Relaxed structures from a DFT study of Co on Ge's site at the 90° Shockley partial in Ge (Fd-3m)

They can include metastable forms and reference structures, such as a clean host or a free molecule. Learned potentials proposed many of the starting structures, and made any amorphous part.

The defect in the dipole's cell (CoGe575, net moment 1 μB), relaxed in r2SCAN:
576
Lattice="19.6782 -19.7375 0.0104 21.9969 19.7375 -0.0297 0 0 16.0607" pbc="T T T"
Ge 20.504 -16.855 0.015
Ge 22.785 -16.017 0.014
Ge 15.735 -13.567 0.011
Ge 22.695 -13.559 0.011
Ge 18.053 -12.737 0.013
Ge 24.973 -12.692 0.01
Ge 11.008 -10.3 0.014
Ge 18.022 -10.27 0.01
Ge 24.948 -10.25 0.008
Ge 20.345 -9.45 0.009
Ge 20.375 -6.987 0.01
Ge 27.272 -6.992 -0.001
Ge 15.733 -6.158 0.003
Ge 22.7 -6.165 0.007
Ge 29.584 -6.2 0.043
Ge 8.613 -6.144 0.008
Ge 15.837 -3.687 0.003
Ge 22.821 -3.705 -0.003
Ge 3.825 -2.877 0.019
Ge 18.211 -2.879 0
Ge 18.524 -0.426 0.008
Ge 1.126 0.415 0.03
Ge 35.524 2.814 0
Ge 7.672 2.921 -0.004
Ge 21.153 2.869 -0.001
Ge 14.357 3.025 0.017
Ge 30.619 3.57 0.029
Ge 23.501 3.699 -0.006
Ge 37.825 3.704 -0.007
Ge 16.661 3.766 0.003
Ge 30.65 6.078 0.007
Ge 16.721 6.202 0.007
Ge 23.61 6.161 -0.005
Ge 32.998 6.929 -0.013
Ge 19.026 7.007 -0.002
Ge 25.952 6.968 -0.006
Ge 25.983 9.44 -0.006
Ge 12.155 9.47 -0.01
Ge 19.046 9.454 0.001
Ge 14.459 10.252 0.027
Ge 21.35 10.281 -0.008
Ge 28.316 10.257 0.006
Ge 21.313 12.739 -0.011
Ge 28.29 12.737 -0.006
Ge 16.72 13.506 -0.013
Ge 23.618 13.564 -0.014
Ge 23.519 16.025 -0.016
Ge 18.88 16.833 -0.023
Ge 29.611 -3.755 0.073
Ge 3.493 -0.412 0.081
Ge 7.949 0.452 0.072
Ge 14.437 12.682 0.065
Ge 31.921 -2.998 0.164
Ge 13.925 0.646 0.274
Ge 32.482 -0.653 0.676
Ge 11.604 0.652 1.305
Ge 34.789 -0.635 1.721
Ge 11.042 3.005 1.843
Ge 12.199 -6.083 1.943
Ge 12.236 -3.576 1.875
Ge 28.803 -0.448 1.942
Ge 24.34 0.403 1.931
Ge 8.715 7.068 1.942
Ge 17.045 -16.856 2.02
Ge 19.339 -16.015 2.023
Ge 19.234 -13.558 2.018
Ge 26.123 -13.526 2.002
Ge 14.505 -12.797 2.017
Ge 21.537 -12.732 2.016
Ge 14.503 -10.299 2.01
Ge 21.503 -10.274 2.014
Ge 28.376 -10.249 1.988
Ge 16.841 -9.463 2.02
Ge 30.69 -9.499 2.013
Ge 9.839 -9.439 2.023
Ge 23.806 -9.439 2.016
Ge 30.685 -7.085 2.03
Ge 16.876 -6.983 2.023
Ge 23.835 -6.987 2.014
Ge 9.845 -6.928 2.011
Ge 19.221 -6.17 2.019
Ge 26.146 -6.172 2.008
Ge 5.03 -3.689 2.034
Ge 19.335 -3.703 2.018
Ge 26.236 -3.718 2.009
Ge 35.222 -3.022 2.011
Ge 21.686 -2.876 2.003
Ge 7.353 -2.826 2.043
Ge 14.681 -2.812 1.988
Ge 21.968 -0.42 1.986
Ge 17.494 0.424 2.038
Ge 39.364 0.417 1.983
Ge 4.263 2.886 2.015
Ge 17.719 2.881 2.015
Ge 24.659 2.856 1.988
Ge 34.171 3.527 1.996
Ge 27.054 3.636 1.977
Ge 20.041 3.705 2.009
Ge 6.508 3.769 1.982
Ge 13.27 3.904 1.998
Ge 34.16 6.049 1.99
Ge 27.13 6.12 1.988
Ge 20.145 6.163 2.006
Ge 13.297 6.31 2.012
Ge 29.492 6.914 2.032
Ge 15.609 7.034 2.016
Ge 22.466 6.993 2.002
Ge 29.508 9.422 2.01
Ge 15.612 9.461 2.03
Ge 22.498 9.456 2.002
Ge 17.903 10.28 2.009
Ge 24.82 10.278 1.998
Ge 17.865 12.724 2.009
Ge 24.794 12.746 1.998
Ge 20.152 13.555 2
Ge 27.115 13.579 2.001
Ge 20.042 16.005 1.987
Ge 22.322 16.846 1.988
Ge 22.013 19.309 2
Ge 32.971 -6.286 2.108
Ge 28.542 -2.906 2.065
Ge 15.178 -0.379 2.086
Ge 4.667 0.435 2.088
Ge 31.711 2.756 2.107
Ge 32.961 -3.864 2.169
Ge 7.083 -0.354 2.197
Ge 31.099 0.349 2.405
Ge 11.741 -0.353 3.609
Ge 35.758 0.35 3.824
Ge 11.131 -2.763 3.91
Ge 38.172 -0.44 3.933
Ge 27.661 0.386 3.921
Ge 9.886 3.856 3.865
Ge 9.872 6.279 3.926
Ge 20.512 -16.851 4.03
Ge 22.79 -16.009 4.032
Ge 15.727 -13.585 4.019
Ge 22.69 -13.559 4.025
Ge 18.048 -12.751 4.023
Ge 24.977 -12.727 4.019
Ge 11.008 -10.305 4.026
Ge 18.022 -10.283 4.022
Ge 24.939 -10.283 4.019
Ge 20.344 -9.46 4.021
Ge 27.232 -9.464 4.003
Ge 13.336 -9.429 4.009
Ge 20.378 -6.998 4.02
Ge 27.233 -7.038 4.016
Ge 13.353 -6.923 3.986
Ge 29.543 -6.308 4.027
Ge 22.698 -6.167 4.02
Ge 8.683 -6.056 4.03
Ge 15.716 -6.129 4.028
Ge 29.573 -3.905 4.027
Ge 36.336 -3.775 4.045
Ge 22.801 -3.71 4.012
Ge 15.794 -3.646 4.034
Ge 8.669 -3.534 4.023
Ge 3.793 -2.888 4.031
Ge 18.192 -2.863 4.029
Ge 25.12 -2.883 4.008
Ge 3.473 -0.423 4.037
Ge 25.349 -0.427 3.979
Ge 1.146 0.423 4.01
Ge 20.876 0.415 4.031
Ge 28.162 2.815 4.027
Ge 35.487 2.821 3.977
Ge 14.291 2.918 3.985
Ge 21.166 2.87 4.012
Ge 7.621 3.017 4.016
Ge 16.607 3.712 4.019
Ge 23.515 3.697 3.998
Ge 37.809 3.683 3.987
Ge 16.698 6.164 4.022
Ge 23.622 6.165 4.002
Ge 32.999 6.922 4.009
Ge 19.008 6.984 4.013
Ge 25.967 6.977 3.994
Ge 12.159 7.073 4.021
Ge 19.035 9.436 4.013
Ge 12.154 9.49 4.032
Ge 26.002 9.458 3.999
Ge 14.466 10.243 4.045
Ge 21.339 10.269 4.011
Ge 28.341 10.291 4.01
Ge 21.305 12.727 4.009
Ge 28.338 12.79 4.003
Ge 16.719 13.521 4.028
Ge 23.607 13.551 4.005
Ge 23.494 16.009 3.999
Ge 18.9 16.847 3.998
Ge 18.503 -0.409 4.086
Ge 14.034 0.453 4.066
Ge 30.608 3.572 4.141
Ge 30.645 6.077 4.076
Ge 14.45 12.664 4.081
Ge 31.8 -3.008 4.183
Ge 8.049 0.629 4.301
Ge 31.236 -0.654 4.708
Ge 10.359 0.642 5.344
Ge 28.913 -0.641 5.727
Ge 34.89 -0.454 5.947
Ge 39.347 0.408 5.94
Ge 10.921 2.985 5.873
Ge 17.017 -16.865 6.031
Ge 19.319 -16.029 6.036
Ge 19.224 -13.568 6.035
Ge 26.122 -13.509 6.041
Ge 14.553 -12.743 6.027
Ge 21.528 -12.742 6.034
Ge 14.528 -10.263 6.014
Ge 21.493 -10.284 6.032
Ge 28.383 -10.255 6.007
Ge 23.796 -9.456 6.025
Ge 30.682 -9.457 6.046
Ge 9.838 -9.445 6.035
Ge 16.862 -9.446 6.027
Ge 16.894 -6.976 6.024
Ge 23.819 -7.008 6.028
Ge 9.844 -6.938 6.033
Ge 19.237 -6.166 6.027
Ge 26.124 -6.203 6.023
Ge 12.193 -6.09 6.01
Ge 26.181 -3.766 6.018
Ge 5.013 -3.711 6.027
Ge 19.349 -3.705 6.026
Ge 12.224 -3.586 5.985
Ge 28.48 -3.016 5.985
Ge 21.698 -2.873 6.026
Ge 35.168 -2.922 6.027
Ge 7.315 -2.823 6.02
Ge 21.988 -0.421 6.032
Ge 24.321 0.422 6.011
Ge 4.27 2.9 6.029
Ge 17.706 2.874 6.029
Ge 24.635 2.875 6.018
Ge 20.039 3.697 6.018
Ge 27.005 3.691 6.011
Ge 34.314 3.661 6.022
Ge 6.519 3.794 6.044
Ge 13.229 3.752 6.005
Ge 34.231 6.139 6.012
Ge 13.263 6.201 6.018
Ge 20.143 6.159 6.019
Ge 27.11 6.158 6.015
Ge 15.574 6.989 6.032
Ge 22.469 6.981 6.014
Ge 29.466 6.96 6.049
Ge 8.731 7.05 5.96
Ge 15.593 9.427 6.049
Ge 22.499 9.444 6.015
Ge 29.499 9.449 6.027
Ge 17.894 10.248 6.023
Ge 24.822 10.262 6.012
Ge 17.868 12.69 6.02
Ge 24.789 12.73 6.009
Ge 20.147 13.555 6.015
Ge 27.107 13.56 6.01
Ge 20.048 16.012 6.014
Ge 22.331 16.85 6.011
Ge 22.035 19.318 5.981
Ge 30.676 -7.037 6.061
Ge 32.976 -6.269 6.091
Ge 32.954 -3.848 6.14
Ge 14.637 -2.812 6.068
Ge 6.803 -0.383 6.13
Ge 4.499 0.432 6.067
Ge 17.323 0.429 6.096
Ge 31.99 2.795 6.13
Ge 14.896 -0.343 6.204
Ge 32.61 0.382 6.425
Ge 10.228 -0.388 7.622
Ge 27.948 0.355 7.822
Ge 10.852 -2.801 7.917
Ge 36.035 0.378 7.923
Ge 9.889 3.847 7.915
Ge 20.504 -16.854 8.045
Ge 22.785 -16.016 8.044
Ge 15.736 -13.565 8.041
Ge 22.696 -13.557 8.041
Ge 18.055 -12.735 8.044
Ge 24.974 -12.689 8.039
Ge 11.009 -10.297 8.045
Ge 18.024 -10.267 8.041
Ge 24.95 -10.246 8.036
Ge 13.346 -9.454 8.024
Ge 20.347 -9.447 8.04
Ge 27.249 -9.423 8.013
Ge 13.379 -6.965 8.001
Ge 20.38 -6.985 8.041
Ge 27.274 -6.983 8.033
Ge 15.734 -6.158 8.033
Ge 22.707 -6.16 8.039
Ge 8.613 -6.145 8.039
Ge 36.3 -3.796 8.021
Ge 8.528 -3.667 8.028
Ge 15.838 -3.687 8.034
Ge 22.822 -3.7 8.038
Ge 29.595 -3.723 8.029
Ge 18.213 -2.879 8.034
Ge 25.16 -2.877 8.035
Ge 18.524 -0.426 8.04
Ge 25.527 -0.432 7.951
Ge 38.339 -0.436 7.984
Ge 20.859 0.417 8.019
Ge 28.21 2.818 7.973
Ge 35.525 2.817 8.031
Ge 7.673 2.922 8.027
Ge 21.154 2.869 8.031
Ge 14.358 3.024 8.049
Ge 23.502 3.699 8.029
Ge 37.827 3.706 8.024
Ge 16.662 3.766 8.035
Ge 30.652 6.084 8.04
Ge 16.721 6.202 8.039
Ge 23.61 6.161 8.027
Ge 9.864 6.27 7.97
Ge 33 6.934 8.017
Ge 19.027 7.006 8.029
Ge 25.953 6.969 8.029
Ge 12.156 7.058 8.023
Ge 25.984 9.44 8.027
Ge 12.148 9.487 8.038
Ge 19.047 9.454 8.033
Ge 21.351 10.281 8.023
Ge 28.316 10.258 8.037
Ge 21.314 12.738 8.022
Ge 28.29 12.737 8.025
Ge 16.716 13.508 8.018
Ge 23.619 13.563 8.019
Ge 23.52 16.024 8.018
Ge 18.878 16.833 8.021
Ge 29.578 -6.169 8.059
Ge 3.826 -2.877 8.051
Ge 3.493 -0.412 8.112
Ge 1.126 0.416 8.06
Ge 7.949 0.452 8.103
Ge 30.624 3.58 8.063
Ge 14.457 10.253 8.056
Ge 14.432 12.682 8.086
Ge 31.916 -2.996 8.179
Ge 13.926 0.646 8.306
Ge 32.477 -0.65 8.701
Ge 11.605 0.652 9.336
Ge 34.781 -0.63 9.75
Ge 12.235 -3.577 9.906
Ge 28.802 -0.458 9.946
Ge 11.042 3.005 9.874
Ge 19.236 -13.555 10.049
Ge 26.125 -13.519 10.032
Ge 14.505 -12.796 10.047
Ge 21.54 -12.728 10.046
Ge 14.503 -10.299 10.04
Ge 21.508 -10.27 10.045
Ge 28.376 -10.237 10.018
Ge 23.812 -9.431 10.046
Ge 23.845 -6.981 10.046
Ge 9.845 -6.929 10.042
Ge 19.223 -6.17 10.049
Ge 26.155 -6.151 10.041
Ge 12.199 -6.083 9.974
Ge 26.302 -3.703 10.039
Ge 21.69 -2.878 10.043
Ge 14.68 -2.814 10.019
Ge 21.972 -0.423 10.018
Ge 24.346 0.399 9.965
Ge 39.366 0.419 10.015
Ge 4.265 2.89 10.045
Ge 17.72 2.881 10.046
Ge 24.661 2.853 10.022
Ge 34.172 3.527 10.026
Ge 27.058 3.631 10.017
Ge 20.042 3.705 10.04
Ge 6.509 3.774 10.012
Ge 13.27 3.903 10.03
Ge 34.16 6.05 10.02
Ge 27.131 6.117 10.025
Ge 20.146 6.162 10.037
Ge 13.297 6.31 10.045
Ge 15.608 7.037 10.047
Ge 22.467 6.993 10.034
Ge 8.717 7.075 9.973
Ge 29.508 9.422 10.042
Ge 22.499 9.455 10.034
Ge 17.903 10.281 10.039
Ge 24.822 10.278 10.031
Ge 17.862 12.725 10.039
Ge 24.795 12.745 10.03
Ge 20.15 13.555 10.031
Ge 27.116 13.579 10.032
Ge 20.045 16.005 10.022
Ge 22.325 16.848 10.023
Ge 22.015 19.311 10.032
Ge 17.047 -16.854 10.051
Ge 19.341 -16.013 10.054
Ge 16.842 -9.463 10.05
Ge 9.839 -9.44 10.054
Ge 30.672 -9.447 10.058
Ge 16.877 -6.982 10.053
Ge 30.651 -7.006 10.091
Ge 32.964 -6.291 10.126
Ge 5.032 -3.688 10.064
Ge 19.337 -3.702 10.053
Ge 35.184 -3.02 10.052
Ge 28.653 -2.93 10.108
Ge 7.355 -2.826 10.073
Ge 15.179 -0.382 10.117
Ge 4.669 0.437 10.118
Ge 17.494 0.424 10.069
Ge 31.715 2.749 10.138
Ge 29.491 6.916 10.064
Ge 15.61 9.464 10.06
Ge 32.906 -3.877 10.205
Ge 7.083 -0.354 10.227
Ge 31.085 0.342 10.43
Ge 11.741 -0.354 11.639
Ge 11.13 -2.764 11.941
Ge 27.672 0.346 11.945
Ge 35.755 0.35 11.851
Ge 9.886 3.858 11.895
Ge 15.727 -13.585 12.05
Ge 24.988 -12.71 12.05
Ge 24.955 -10.258 12.049
Ge 13.335 -9.431 12.039
Ge 27.255 -9.43 12.034
Ge 27.272 -6.985 12.049
Ge 13.352 -6.925 12.016
Co 29.506 -3.818 12.039
Ge 22.825 -3.711 12.044
Ge 25.158 -2.901 12.037
Ge 25.354 -0.442 12.01
Ge 38.169 -0.438 11.962
Ge 1.149 0.428 12.04
Ge 35.486 2.821 12.007
Ge 14.293 2.913 12.013
Ge 21.167 2.869 12.043
Ge 7.621 3.02 12.046
Ge 16.607 3.713 12.049
Ge 23.517 3.695 12.03
Ge 37.809 3.683 12.018
Ge 23.623 6.163 12.034
Ge 9.871 6.283 11.956
Ge 32.998 6.918 12.039
Ge 19.008 6.984 12.043
Ge 25.968 6.974 12.028
Ge 12.156 7.082 12.047
Ge 19.036 9.436 12.042
Ge 26.003 9.456 12.032
Ge 21.339 10.27 12.041
Ge 28.341 10.291 12.041
Ge 21.305 12.727 12.038
Ge 28.338 12.789 12.034
Ge 23.607 13.553 12.034
Ge 23.499 16.011 12.029
Ge 18.889 16.848 12.026
Ge 20.517 -16.845 12.061
Ge 22.796 -16.002 12.062
Ge 22.698 -13.547 12.055
Ge 18.048 -12.75 12.054
Ge 11.007 -10.307 12.057
Ge 18.022 -10.283 12.052
Ge 20.345 -9.46 12.051
Ge 20.38 -6.997 12.05
Ge 22.701 -6.167 12.05
Ge 8.683 -6.057 12.06
Ge 15.715 -6.13 12.058
Ge 29.559 -6.096 12.105
Ge 36.32 -3.776 12.071
Ge 15.793 -3.648 12.065
Ge 8.67 -3.534 12.054
Ge 3.797 -2.887 12.061
Ge 18.19 -2.864 12.06
Ge 3.475 -0.421 12.067
Ge 18.504 -0.41 12.116
Ge 14.035 0.45 12.095
Ge 20.878 0.414 12.061
Ge 28.172 2.786 12.063
Ge 30.645 6.073 12.105
Ge 16.698 6.166 12.052
Ge 12.148 9.505 12.056
Ge 14.464 10.25 12.075
Ge 14.439 12.671 12.109
Ge 16.712 13.519 12.056
Ge 31.654 -3.107 12.222
Ge 30.608 3.564 12.17
Ge 8.049 0.631 12.331
Ge 31.213 -0.705 12.72
Ge 10.36 0.643 13.373
Ge 28.901 -0.739 13.739
Ge 10.922 2.985 13.903
Ge 14.525 -10.268 14.044
Ge 28.384 -10.25 14.036
Ge 12.192 -6.091 14.04
Ge 26.228 -3.788 14.046
Ge 12.222 -3.587 14.015
Ge 28.586 -3.163 14.019
Ge 21.701 -2.877 14.049
Ge 35.145 -2.922 14.044
Ge 7.316 -2.822 14.05
Ge 34.887 -0.455 13.975
Ge 24.324 0.415 14.038
Ge 39.346 0.409 13.969
Ge 24.636 2.868 14.048
Ge 13.231 3.75 14.029
Ge 20.038 3.697 14.047
Ge 27.011 3.671 14.043
Ge 27.113 6.145 14.046
Ge 34.225 6.128 14.043
Ge 13.265 6.197 14.038
Ge 20.143 6.159 14.049
Ge 22.468 6.982 14.043
Ge 8.732 7.053 13.99
Ge 22.499 9.445 14.045
Ge 24.821 10.263 14.041
Ge 17.866 12.69 14.047
Ge 24.789 12.732 14.038
Ge 20.145 13.555 14.043
Ge 27.107 13.56 14.04
Ge 20.049 16.014 14.037
Ge 22.332 16.853 14.036
Ge 22.035 19.321 14.009
Ge 17.017 -16.865 14.061
Ge 19.32 -16.029 14.066
Ge 19.223 -13.569 14.065
Ge 26.123 -13.505 14.072
Ge 14.549 -12.749 14.057
Ge 21.528 -12.743 14.064
Ge 21.492 -10.288 14.062
Ge 23.795 -9.461 14.057
Ge 9.838 -9.447 14.066
Ge 16.859 -9.449 14.057
Ge 30.679 -9.446 14.068
Ge 16.891 -6.978 14.054
Ge 23.81 -7.017 14.06
Ge 30.669 -7.016 14.08
Ge 9.844 -6.94 14.064
Ge 32.975 -6.274 14.133
Ge 19.234 -6.168 14.056
Ge 26.113 -6.215 14.053
Ge 5.014 -3.71 14.057
Ge 19.35 -3.707 14.053
Ge 14.635 -2.813 14.098
Ge 21.989 -0.424 14.062
Ge 4.5 0.434 14.098
Ge 17.323 0.429 14.125
Ge 4.271 2.903 14.059
Ge 17.706 2.874 14.059
Ge 34.306 3.647 14.052
Ge 6.521 3.797 14.074
Ge 15.574 6.991 14.06
Ge 29.466 6.955 14.079
Ge 15.592 9.431 14.077
Ge 29.498 9.446 14.057
Ge 17.894 10.248 14.051
Ge 32.918 -3.853 14.166
Ge 6.803 -0.382 14.159
Ge 14.896 -0.344 14.234
Ge 31.979 2.773 14.155
Ge 32.597 0.346 14.441
Ge 10.228 -0.387 15.652
Ge 27.947 0.309 15.846
Ge 10.852 -2.801 15.947
Ge 9.889 3.846 15.943
Ge 27.249 -9.43 16.046
Ge 13.378 -6.966 16.031
Ge 36.303 -3.799 16.034
Ge 25.16 -2.883 16.047
Ge 25.522 -0.44 15.983
Ge 38.337 -0.437 16.012
Ge 20.858 0.417 16.046
Ge 36.033 0.376 15.952
Ge 28.211 2.789 16.003
Ge 9.864 6.268 15.999
Ge 12.161 7.046 16.04
Ge 13.345 -9.456 16.054
Ge 8.528 -3.667 16.059
